Relaxed structures from a DFT study of Si on Hf's site in a stack of orthorhombic Hf0.5Zr0.5O2 between TiN(111) electrodes with 5.6 more O per nm²

They can include metastable forms and reference structures, such as a clean host or a free molecule. Learned potentials proposed many of the starting structures, and made any amorphous part.

A periodic cell (Hf35N60O162SiTi80Zr36), relaxed in r2SCAN:
374
Lattice="15.1531 0 0 0 10.5307 0 -0.4786 1.3889 25.1728" pbc="T T T"
Ti 1.701 2.489 0.025
Ti 7.69 2.519 0.021
Ti 10.64 2.514 0.003
Ti 4.662 2.56 0.013
Ti 9.173 5.086 0.044
Ti 12.277 5.24 0.023
Ti 1.673 7.769 0.042
Ti 4.646 7.835 0.007
Ti 7.721 7.8 0.011
Ti 10.721 7.814 0.032
Ti 9.182 10.346 0.047
Ti 3.163 10.369 0.042
Ti 3.198 5.125 0.065
N 12.235 3.451 1.014
N 1.653 0.767 1.126
N 4.673 0.788 1.116
N 7.689 0.779 1.133
N 10.704 0.771 1.111
N 13.759 0.84 1.054
N 0.165 3.435 1.078
N 6.184 3.433 1.113
N 1.64 6.026 1.115
N 7.69 6.042 1.129
N 10.731 6.011 1.085
N 4.679 6.073 1.138
N 13.765 6.087 1.108
N 0.118 8.701 1.081
N 6.191 8.695 1.107
N 12.251 8.719 1.094
N 3.174 3.398 1.157
N 9.183 3.374 1.174
N 9.214 8.642 1.165
N 3.157 8.66 1.16
Ti 0.109 1.666 2.274
Ti 3.15 1.66 2.298
Ti 6.178 1.668 2.304
Ti 9.215 1.655 2.316
Ti 12.255 1.69 2.27
Ti 1.64 4.293 2.288
Ti 4.688 4.291 2.319
Ti 7.687 4.279 2.331
Ti 10.716 4.276 2.295
Ti 13.769 4.307 2.258
Ti 0.103 6.935 2.285
Ti 3.184 6.94 2.322
Ti 6.184 6.93 2.308
Ti 9.212 6.928 2.309
Ti 12.257 6.952 2.3
Ti 1.641 9.564 2.288
Ti 4.673 9.554 2.304
Ti 7.702 9.552 2.328
Ti 10.722 9.567 2.309
Ti 13.756 9.592 2.272
N 1.629 2.544 3.527
N 13.753 2.556 3.518
N 0.114 5.183 3.524
N 3.153 5.176 3.545
N 12.247 5.173 3.528
N 1.625 7.808 3.532
N 10.735 7.814 3.545
N 13.757 7.826 3.525
N 3.153 10.438 3.541
N 0.11 10.452 3.522
N 12.243 10.465 3.529
N 4.668 2.53 3.555
N 7.701 2.526 3.576
N 10.729 2.54 3.556
N 6.183 5.164 3.568
N 9.211 5.155 3.564
N 4.684 7.802 3.569
N 7.702 7.795 3.568
N 6.186 10.426 3.558
N 9.216 10.436 3.574
Ti 1.621 0.797 4.769
Ti 4.668 0.771 4.799
Ti 7.682 0.769 4.81
Ti 10.739 0.813 4.817
Ti 13.759 0.798 4.76
Ti 0.112 3.431 4.766
Ti 3.145 3.42 4.784
Ti 6.178 3.394 4.803
Ti 9.222 3.403 4.849
Ti 12.244 3.41 4.802
Ti 4.658 6.026 4.802
Ti 7.688 6.043 4.821
Ti 1.623 6.06 4.776
Ti 10.729 6.083 4.765
Ti 13.762 6.061 4.767
Ti 0.107 8.7 4.774
Ti 3.151 8.686 4.784
Ti 6.192 8.664 4.809
Ti 9.209 8.666 4.817
Ti 12.244 8.694 4.782
N 3.141 1.682 5.945
N 1.625 4.32 5.932
N 3.158 6.958 5.95
N 12.249 6.954 5.944
N 1.627 9.579 5.935
N 6.154 1.618 6.01
N 0.127 1.674 5.965
N 9.23 1.677 6.04
N 12.229 1.704 5.99
N 4.637 4.284 5.967
N 7.688 4.26 6.012
N 10.735 4.288 5.998
N 13.766 4.302 5.97
N 0.125 6.934 5.974
N 6.186 6.882 6.047
N 9.22 6.901 5.964
N 4.647 9.544 5.965
N 7.72 9.544 6.005
N 10.725 9.601 6.024
N 13.755 9.58 5.961
Ti 1.663 2.589 7.038
Ti 3.107 5.217 7.037
Ti 12.216 5.197 7.019
Ti 1.676 7.836 7.037
Ti 3.114 10.469 7.029
Ti 12.282 10.489 7.029
Ti 7.656 2.49 7.116
Ti 13.759 2.539 7.082
Ti 4.63 2.573 7.071
Ti 6.151 5.045 7.116
Ti 0.142 5.174 7.067
Ti 9.234 5.174 7.073
Ti 4.655 7.829 7.077
Ti 7.757 7.77 7.136
Ti 10.727 7.788 7.055
Ti 13.753 7.833 7.055
Ti 6.158 10.352 7.082
Ti 0.13 10.453 7.054
Ti 9.206 10.502 7.096
Ti 10.754 2.546 7.322
O 1.627 0.835 8.31
O 3.14 3.492 8.277
O 9.093 3.543 8.337
O 12.4 3.596 8.315
O 1.622 6.115 8.32
O 10.852 6.07 8.277
O 12.278 8.747 8.334
O 3.152 8.753 8.274
O 6.163 3.205 8.431
O 4.52 0.61 8.52
O 7.385 0.711 8.507
O 13.977 0.78 8.513
O 0.033 3.398 8.475
O 4.515 5.894 8.523
O 7.417 5.859 8.523
O 6.303 8.519 8.511
O -0.03 8.683 8.523
O 14.011 6.073 8.564
O 9.181 7.907 8.662
O 9.8 10.295 9.084
Si 10.651 1.103 9.595
Hf 8.009 9.392 9.657
Hf 13.49 9.642 9.746
Hf 5.895 1.536 9.823
Hf 0.502 1.781 9.765
Hf 13.414 4.432 9.847
Hf 0.478 7.017 9.793
Hf 5.888 6.772 9.857
Hf 8.171 4.238 9.997
Hf 3.329 4.57 10.012
Hf 10.589 7.19 9.986
Hf 3.333 9.837 10.006
O 12.039 11.018 10.547
O 1.857 8.436 10.645
O 1.883 3.164 10.658
O 9.262 5.837 10.716
O 12.102 5.822 10.654
O 7.265 2.588 10.819
O 4.624 3.129 10.796
O 4.631 8.419 10.769
O 1.94 0.63 10.86
O 6.649 5.165 10.89
O 1.927 5.88 10.858
O 7.187 7.844 10.94
O 12.038 8.497 10.864
O 12.077 3.322 10.979
O 6.933 10.559 10.986
O 14.582 3.184 11.101
O 14.527 8.436 11.14
O 14.565 11.082 11.113
O 4.525 0.641 11.228
O 9.836 1.016 11.204
O 14.595 5.824 11.2
O 4.445 5.941 11.249
O 9.41 8.736 11.226
O 9.259 3.572 11.673
Zr 13.115 1.977 12.093
Zr 3.116 2.102 12.088
Zr 10.872 4.669 12.133
Zr 3.108 7.39 12.085
Zr 10.897 9.865 12.084
Zr 0.937 4.55 12.185
Zr 13.081 7.175 12.171
Zr 0.924 9.812 12.152
Zr 8.332 1.747 12.358
Zr 5.47 4.347 12.417
O 10.627 6.814 12.355
Zr 8.458 7.091 12.399
Zr 5.549 9.617 12.394
O 12.209 11.07 13.313
O 1.685 3.053 13.437
O 6.859 3.123 13.425
O 11.788 3.123 13.428
O 12.448 5.628 13.396
O 7.152 5.773 13.409
O 2.153 5.853 13.435
O 1.674 8.342 13.445
O 6.942 8.415 13.45
O 11.948 8.544 13.44
O 2.128 11.098 13.441
O 7.065 11.03 13.494
O 4.328 2.659 13.71
O 4.376 7.933 13.676
O 9.705 10.507 13.719
O 14.225 2.463 13.818
O -0.252 10.383 13.848
O 14.236 7.705 13.892
O -0.158 5.05 13.959
O 9.82 5.134 13.988
O 9.169 2.463 14.128
O 4.747 5.25 14.101
O 4.725 10.506 14.063
O 9.211 7.851 14.18
Hf 10.945 6.85 14.594
Hf 3.059 9.5 14.65
Hf 0.748 1.564 14.694
Hf 5.837 1.631 14.745
Hf 10.908 1.601 14.698
Hf 3.058 4.239 14.657
Hf 8.154 4.229 14.7
Hf 13.264 4.172 14.67
Hf 0.75 6.828 14.708
Hf 5.9 6.895 14.717
Hf 13.284 9.505 14.694
Hf 8.151 9.554 14.747
O 11.89 2.963 15.934
O 12.24 5.603 15.876
O 11.877 8.239 15.917
O 12.214 10.86 15.899
O 1.775 2.949 15.954
O 6.804 3.011 15.992
O 2.136 5.589 15.974
O 7.186 5.633 15.956
O 1.788 8.214 15.965
O 6.82 8.28 15.997
O 2.103 10.85 15.967
O 7.158 10.914 16.007
O -0.286 1.028 16.423
O 4.146 3.706 16.406
O 14.267 3.674 16.438
O 9.894 6.387 16.431
O 4.15 8.975 16.397
O 14.279 8.954 16.418
O 4.795 1.114 16.504
O 9.867 1.079 16.454
O 9.163 3.735 16.492
O -0.247 6.316 16.465
O 4.832 6.399 16.486
O 9.155 9.05 16.525
Zr 13.236 1.931 17.235
Zr 10.85 4.604 17.172
Zr 13.228 7.207 17.184
Zr 10.851 9.836 17.239
Zr 3.135 1.961 17.283
Zr 8.198 1.963 17.256
Zr 0.755 4.572 17.257
Zr 5.786 4.6 17.252
Zr 3.158 7.217 17.267
Zr 8.241 7.218 17.251
Zr 0.756 9.834 17.286
Zr 5.78 9.847 17.268
O 12.222 5.857 18.431
O 11.85 3.22 18.474
O 7.163 5.899 18.525
O 11.878 8.478 18.48
O 12.212 11.124 18.518
O 7.167 11.152 18.547
O 1.782 3.266 18.57
O 6.826 3.27 18.572
O 2.109 5.89 18.563
O 1.801 8.53 18.575
O 6.816 8.53 18.59
O 2.089 11.168 18.574
O 14.282 2.54 18.931
O 9.817 5.179 18.906
O 14.282 7.848 18.921
O 9.204 2.536 19.003
O 4.167 2.586 19.024
O -0.294 5.191 18.971
O 4.739 5.205 18.981
O 9.222 7.822 18.989
O 4.186 7.854 19.008
O 9.837 10.428 19.003
O -0.293 10.454 19.011
O 4.741 10.473 18.993
Hf 13.175 4.275 19.705
Hf 10.909 6.899 19.729
Hf 0.722 1.668 19.824
Hf 5.834 1.666 19.778
Hf 10.864 1.655 19.772
Hf 3.114 4.301 19.835
Hf 8.226 4.298 19.799
Hf 0.715 6.923 19.765
Hf 5.841 6.927 19.779
Hf 3.15 9.549 19.839
Hf 8.195 9.538 19.814
Hf 13.188 9.524 19.765
O 12.188 5.598 20.944
O 11.856 2.975 21.046
O 11.832 8.247 21.037
O 7.117 5.576 21.079
O 7.127 10.852 21.09
O 12.213 10.921 21.127
O 1.714 2.978 21.165
O 6.776 2.98 21.183
O 2.085 5.623 21.164
O 1.697 8.249 21.172
O 6.813 8.212 21.21
O 2.132 10.873 21.168
O 14.229 3.624 21.337
O 9.723 6.249 21.297
O -0.337 6.338 21.401
O 4.739 6.28 21.406
O 14.179 8.954 21.421
O 9.755 11.527 21.411
O 4.763 11.552 21.423
O 4.133 3.642 21.541
O 9.232 3.621 21.455
O 4.142 8.875 21.547
O 9.226 8.884 21.495
O -0.302 11.536 21.516
Zr 8.21 1.922 22.244
Zr 10.833 9.813 22.233
Zr 3.165 1.925 22.264
Zr 13.283 2.057 22.349
Zr 10.851 4.669 22.299
Zr 3.146 7.111 22.309
Zr 8.235 7.084 22.295
Zr 0.616 9.789 22.262
Zr 0.474 4.69 22.354
Zr 5.702 4.678 22.392
Zr 5.703 9.918 22.399
Zr 13.271 7.232 22.509
O 11.711 6.246 23.319
O 14.056 5.454 23.595
O 11.817 3.181 23.738
O 11.827 8.75 23.739
O -0.319 2.991 23.82
O 9.551 5.314 23.794
O 7.01 5.814 23.76
O -0.286 8.378 23.817
O 7.163 11 23.784
O 5.705 3.182 23.901
O 1.433 5.685 23.915
O 4.207 5.707 23.853
O 5.701 8.462 23.924
O 1.197 10.891 23.931
O 4.205 10.953 23.855
O 13.29 11.136 23.88
O 8.64 2.848 24.003
O 2.709 2.963 23.97
O 8.699 8.181 23.992
O 2.693 8.266 23.963
O 10.204 10.884 23.963
Ti 13.364 3.998 25.081
Ti -0.372 6.596 25.105
Ti 13.284 9.235 25.113
Ti -0.319 11.866 25.145
Ti 5.672 6.593 25.17
Ti 5.7 11.85 25.157
Ti 11.748 11.866 25.154

A periodic cell (Hf35N60O162SiTi80Zr36), relaxed in r2SCAN:
374
Lattice="15.1531 0 0 0 10.5307 0 -0.4786 1.3889 25.1728" pbc="T T T"
Ti 1.702 2.474 0.027
Ti 4.666 2.548 0.011
Ti 7.69 2.509 0.018
Ti 10.648 2.489 0.006
Ti 9.163 5.06 0.038
Ti 12.271 5.217 0.021
Ti 1.677 7.755 0.038
Ti 4.65 7.822 0.006
Ti 7.719 7.786 0.008
Ti 10.727 7.8 0.03
Ti 9.18 10.332 0.045
Ti 3.16 10.357 0.041
Ti 3.201 5.111 0.062
N 12.238 3.436 1.015
N 10.709 0.749 1.115
N 1.657 0.754 1.131
N 4.673 0.775 1.113
N 7.689 0.761 1.135
N 13.762 0.823 1.058
N 0.169 3.42 1.079
N 6.185 3.416 1.114
N 1.643 6.014 1.116
N 7.689 6.029 1.128
N 10.729 5.988 1.077
N 4.679 6.058 1.135
N 13.77 6.066 1.104
N 0.119 8.69 1.077
N 6.195 8.681 1.109
N 12.256 8.705 1.095
N 3.177 3.384 1.156
N 9.185 3.353 1.174
N 3.164 8.648 1.158
N 9.215 8.626 1.161
Ti 0.114 1.646 2.28
Ti 3.151 1.646 2.304
Ti 9.215 1.634 2.313
Ti 6.182 1.653 2.304
Ti 12.265 1.674 2.271
Ti 1.648 4.282 2.287
Ti 4.689 4.276 2.318
Ti 7.686 4.262 2.331
Ti 10.72 4.253 2.294
Ti 13.772 4.294 2.253
Ti 0.105 6.92 2.29
Ti 3.178 6.927 2.319
Ti 6.182 6.918 2.304
Ti 9.216 6.91 2.302
Ti 12.267 6.935 2.287
Ti 4.679 9.539 2.309
Ti 7.705 9.53 2.337
Ti 10.721 9.548 2.309
Ti 1.651 9.553 2.288
Ti 13.755 9.581 2.281
N 1.635 2.531 3.531
N 13.761 2.54 3.519
N 0.119 5.169 3.522
N 3.157 5.164 3.544
N 12.251 5.157 3.52
N 1.627 7.798 3.532
N 10.733 7.794 3.536
N 13.764 7.808 3.52
N 0.115 10.439 3.528
N 3.157 10.427 3.547
N 12.249 10.447 3.534
N 4.67 2.513 3.555
N 7.702 2.504 3.576
N 10.737 2.517 3.555
N 6.179 5.145 3.562
N 9.206 5.132 3.555
N 4.68 7.787 3.568
N 7.697 7.777 3.568
N 6.188 10.409 3.56
N 9.216 10.415 3.577
Ti 10.714 6.058 4.745
Ti 7.675 0.748 4.809
Ti 1.618 0.785 4.781
Ti 4.683 0.753 4.802
Ti 10.737 0.785 4.798
Ti 13.76 0.786 4.793
Ti 0.124 3.423 4.757
Ti 3.148 3.409 4.79
Ti 6.177 3.376 4.803
Ti 9.221 3.373 4.84
Ti 12.261 3.398 4.791
Ti 1.631 6.046 4.779
Ti 4.669 6.02 4.803
Ti 7.688 6.021 4.8
Ti 13.763 6.039 4.769
Ti 9.195 8.643 4.825
Ti 12.258 8.648 4.767
Ti 0.116 8.694 4.77
Ti 3.151 8.67 4.78
Ti 6.187 8.652 4.827
N 3.144 1.673 5.947
N 1.64 4.31 5.93
N 12.251 6.916 5.926
N 13.752 9.557 5.949
N 6.162 1.594 6.02
N 0.142 1.66 5.976
N 9.247 1.657 6.024
N 12.258 1.669 6.008
N 7.682 4.233 6.001
N 4.644 4.272 5.967
N 10.729 4.289 5.97
N 13.776 4.302 5.964
N 0.121 6.932 5.981
N 3.154 6.95 5.952
N 6.178 6.852 6.033
N 9.208 6.881 5.952
N 4.65 9.531 5.966
N 1.626 9.582 5.953
N 10.711 9.561 6.006
N 7.736 9.513 6.057
Ti 3.121 5.213 7.041
Ti 12.196 5.182 7.009
Ti 10.731 7.744 7.026
Ti 1.67 7.838 7.041
Ti 12.245 10.399 7.046
Ti 3.138 10.46 7.033
Ti 7.673 2.449 7.122
Ti 1.667 2.592 7.054
Ti 4.64 2.555 7.073
Ti 13.814 2.574 7.083
Ti 6.161 5.025 7.12
Ti 0.169 5.159 7.076
Ti 9.21 5.153 7.071
Ti 7.714 7.692 7.148
Ti 4.657 7.823 7.087
Ti 13.733 7.82 7.08
Ti 6.167 10.315 7.119
Ti 0.111 10.429 7.097
Ti 9.227 10.512 7.106
Ti 10.798 2.557 7.239
O 10.758 6.032 8.232
O 1.678 0.837 8.315
O 3.161 3.498 8.275
O 9.119 3.492 8.32
O 12.432 3.624 8.299
O 1.628 6.129 8.315
O 3.149 8.755 8.271
O 6.184 3.212 8.417
O 12.202 8.435 8.369
O 6.24 8.472 8.442
O 4.538 0.62 8.495
O 7.46 0.708 8.503
O 0.072 3.449 8.475
O 4.555 5.897 8.512
O 7.473 5.859 8.485
O 14.04 6.08 8.529
O -0.044 8.7 8.514
O 14.166 0.962 8.593
O 9.148 8.048 8.614
O 9.93 10.312 9.049
Si 11.148 0.912 9.092
Hf 13.375 9.779 9.611
Hf 5.856 1.555 9.826
Hf 0.52 1.786 9.805
Hf 13.478 4.458 9.835
Hf 5.94 6.825 9.848
Hf 0.46 7.064 9.813
Hf 10.66 7.249 9.917
Hf 8.226 9.58 9.924
Hf 8.227 4.196 9.995
Hf 3.348 4.604 10.011
Hf 3.305 9.85 10.013
O 12.15 5.9 10.588
O 1.854 8.461 10.642
O 11.891 0.679 10.692
O 1.918 3.201 10.667
O 9.355 5.781 10.699
O 4.635 3.158 10.791
O 4.618 8.419 10.76
O 1.896 0.624 10.885
O 7.222 2.605 10.858
O 6.741 5.212 10.9
O 1.943 5.914 10.854
O 7.25 7.881 10.921
O 12.028 8.617 10.872
O 6.673 10.478 10.857
O 12.153 3.408 10.978
O 14.62 3.178 11.106
O 14.526 8.416 11.142
O 14.516 11.086 11.131
O 4.436 0.684 11.226
O 14.613 5.814 11.184
O 4.488 5.96 11.234
O 9.514 8.552 11.212
O 9.232 10.968 11.332
O 9.409 3.419 11.539
Zr 13.109 1.996 12.092
Zr 3.11 2.123 12.1
Zr 10.913 4.692 12.083
Zr 13.063 7.231 12.144
Zr 3.11 7.4 12.078
Zr 0.852 9.807 12.145
Zr 10.852 9.92 12.106
Zr 0.951 4.574 12.182
Zr 8.323 1.82 12.405
Zr 5.491 4.374 12.404
O 10.694 6.792 12.352
Zr 8.484 7.014 12.366
Zr 5.5 9.612 12.391
O 12.219 11.07 13.332
O 1.68 3.072 13.442
O 11.777 3.12 13.424
O 12.476 5.616 13.367
O 7.132 5.772 13.423
O 2.154 5.871 13.436
O 1.658 8.35 13.428
O 6.914 8.406 13.431
O 11.926 8.542 13.446
O 2.108 11.106 13.435
O 6.858 3.152 13.46
O 7.061 11.024 13.454
O 4.328 2.672 13.717
O 4.349 7.938 13.693
O 14.221 2.47 13.838
O 9.765 5.156 13.894
O 14.22 7.721 13.899
O -0.259 10.388 13.869
O 9.781 10.499 13.891
O -0.148 5.06 13.967
O 4.746 5.261 14.094
O 9.203 7.842 14.132
O 4.71 10.525 14.073
O 9.183 2.5 14.155
Hf 3.059 4.256 14.649
Hf 10.95 6.854 14.559
Hf 3.039 9.514 14.631
Hf 0.746 1.577 14.693
Hf 5.839 1.633 14.74
Hf 10.92 1.608 14.724
Hf 13.265 4.18 14.66
Hf 8.147 4.259 14.731
Hf 0.737 6.843 14.698
Hf 5.889 6.909 14.708
Hf 8.142 9.54 14.722
Hf 13.258 9.514 14.688
O 11.894 2.991 15.946
O 12.232 5.621 15.857
O 11.857 8.252 15.914
O 12.226 10.88 15.922
O 1.77 2.968 15.954
O 6.796 3.02 16.004
O 2.135 5.611 15.971
O 7.171 5.65 15.969
O 1.772 8.237 15.955
O 6.815 8.288 15.991
O 2.108 10.87 15.967
O 7.167 10.923 15.985
O -0.274 1.051 16.443
O 4.136 3.718 16.413
O 9.873 6.378 16.398
O 4.138 8.989 16.401
O 14.26 8.974 16.43
O 4.804 1.129 16.512
O 9.891 1.118 16.518
O 14.26 3.693 16.453
O 9.156 3.757 16.513
O -0.248 6.334 16.472
O 4.824 6.409 16.494
O 9.146 9.052 16.522
Zr 13.236 1.944 17.239
Zr 0.757 4.585 17.247
Zr 10.857 4.618 17.169
Zr 8.236 7.225 17.243
Zr 13.22 7.224 17.172
Zr 10.841 9.846 17.234
Zr 3.129 1.971 17.273
Zr 8.194 1.974 17.259
Zr 5.775 4.607 17.254
Zr 3.146 7.232 17.252
Zr 0.751 9.847 17.273
Zr 5.777 9.855 17.252
O 12.22 5.864 18.423
O 11.842 3.226 18.481
O 7.163 5.902 18.528
O 11.868 8.484 18.478
O 12.216 11.127 18.527
O 7.166 11.153 18.539
O 1.772 3.267 18.567
O 6.817 3.274 18.577
O 2.11 5.894 18.562
O 1.789 8.533 18.568
O 6.805 8.532 18.581
O 2.095 11.168 18.573
O 9.819 5.19 18.913
O 14.268 7.849 18.928
O 9.189 2.542 19.026
O 14.271 2.542 18.952
O 4.157 2.589 19.03
O -0.29 5.193 18.98
O 4.739 5.207 18.995
O 9.213 7.824 18.991
O 4.171 7.854 19.013
O 9.84 10.427 19.022
O -0.286 10.456 19.02
O 4.746 10.474 18.997
Hf 13.175 4.282 19.703
Hf 10.906 6.907 19.725
Hf 0.724 1.67 19.816
Hf 5.83 1.671 19.77
Hf 10.861 1.661 19.767
Hf 3.104 4.305 19.829
Hf 8.22 4.308 19.794
Hf 0.711 6.929 19.756
Hf 5.833 6.932 19.769
Hf 8.185 9.544 19.802
Hf 13.185 9.53 19.756
Hf 3.143 9.555 19.825
O 12.19 5.611 20.941
O 11.826 8.258 21.035
O 11.844 2.985 21.05
O 7.118 5.59 21.08
O 7.129 10.866 21.085
O 12.216 10.933 21.132
O 1.706 2.988 21.166
O 6.768 2.993 21.183
O 2.086 5.632 21.168
O 6.804 8.229 21.2
O 1.694 8.258 21.168
O 2.132 10.881 21.166
O 9.727 6.266 21.314
O 14.211 3.638 21.355
O -0.334 6.348 21.406
O 4.749 6.293 21.417
O 14.17 8.966 21.427
O 9.764 11.548 21.427
O 4.768 11.564 21.43
O 9.219 3.644 21.468
O 4.126 3.653 21.544
O 4.136 8.888 21.546
O 9.212 8.9 21.497
O -0.298 11.547 21.52
Zr 8.208 1.935 22.237
Zr 10.83 9.821 22.226
Zr 3.163 1.934 22.256
Zr 13.275 2.053 22.34
Zr 0.471 4.698 22.35
Zr 10.855 4.673 22.294
Zr 3.151 7.127 22.294
Zr 8.224 7.107 22.279
Zr 0.612 9.797 22.255
Zr 5.704 4.677 22.385
Zr 5.703 9.925 22.391
Zr 13.268 7.242 22.499
O 11.712 6.259 23.314
O 14.048 5.459 23.602
O 11.824 3.174 23.741
O 11.834 8.761 23.728
O -0.313 2.991 23.828
O 9.586 5.29 23.822
O 7.027 5.802 23.762
O -0.285 8.368 23.815
O 7.163 10.99 23.784
O 5.707 3.176 23.9
O 1.423 5.666 23.929
O 4.21 5.697 23.856
O 5.704 8.457 23.918
O 1.197 10.88 23.936
O 4.207 10.944 23.86
O 13.294 11.138 23.884
O 8.642 2.835 24.009
O 2.71 2.95 23.974
O 8.701 8.164 23.995
O 2.694 8.252 23.963
O 10.206 10.871 23.971
Ti 13.367 3.978 25.083
Ti -0.362 6.59 25.105
Ti 13.286 9.21 25.109
Ti -0.317 11.864 25.146
Ti 5.678 6.573 25.166
Ti 5.704 11.83 25.157
Ti 11.752 11.845 25.157
